Relaxed point defects in ZrTaWC3 (C2/m)

Each is one defect in a periodic cell, named by the atoms that it adds and removes. Nearby atoms may have rearranged, and its site needn't be the most stable one. Unless it was free, the lattice is the bulk crystal's, which may come from another functional.

One interstitial H atom (C24HTa8W8Zr8), relaxed in r2SCAN with the lattice free:
49
Lattice="-4.5767 4.8059 5.2197 9.1534 0 -10.4394 -1.8386 -9.6117 -10.4439" pbc="T T T"
C 4.61 -6.37 -17.022
Ta 5.497 -4.807 -15.492
C 3.689 -4.807 -14.293
W 4.512 -2.978 -13.158
W 1.762 -7.92 -13.094
Ta 1.901 -4.807 -13.068
H 4.421 -4.807 -12.176
C 0.034 -8.049 -11.802
C 2.797 -6.375 -11.805
C -0.058 -4.807 -11.849
C 2.797 -3.239 -11.805
C 5.517 -1.558 -11.793
Zr 0.916 -6.398 -10.51
Zr 0.916 -3.215 -10.51
Zr 3.654 -1.596 -10.488
Ta -1.823 -4.807 -10.302
Ta 6.411 -0.001 -10.299
C -0.946 -6.364 -9.128
C 1.833 -4.807 -9.056
C -0.946 -3.249 -9.128
C 1.808 -1.583 -9.096
C 4.594 -0.001 -9.082
W -2.815 -6.499 -7.874
W 2.67 -3.099 -7.88
W -0.064 -1.829 -7.938
W 5.436 1.678 -7.879
Ta 0.057 -4.807 -7.849
Ta 2.84 -0.001 -7.839
C -1.896 -4.807 -6.623
C 0.94 -3.25 -6.573
C 3.68 -1.564 -6.574
C 0.893 -0.001 -6.593
C 3.68 1.562 -6.574
Zr -0.923 -3.211 -5.268
Zr 4.575 3.205 -5.288
Zr 1.84 -1.612 -5.238
Zr 1.84 1.611 -5.238
Ta -0.942 -0.001 -4.94
C -2.769 -3.224 -3.877
C -0.008 -1.595 -3.853
C 2.758 -0.001 -3.856
C -0.008 1.594 -3.853
C 2.741 3.233 -3.875
W -1.907 -1.709 -2.661
W 0.859 3.126 -2.659
Ta 0.986 -0.001 -2.602
C -0.968 -0.001 -1.387
Zr -0.002 1.599 -0.069
C -1.835 1.572 1.344
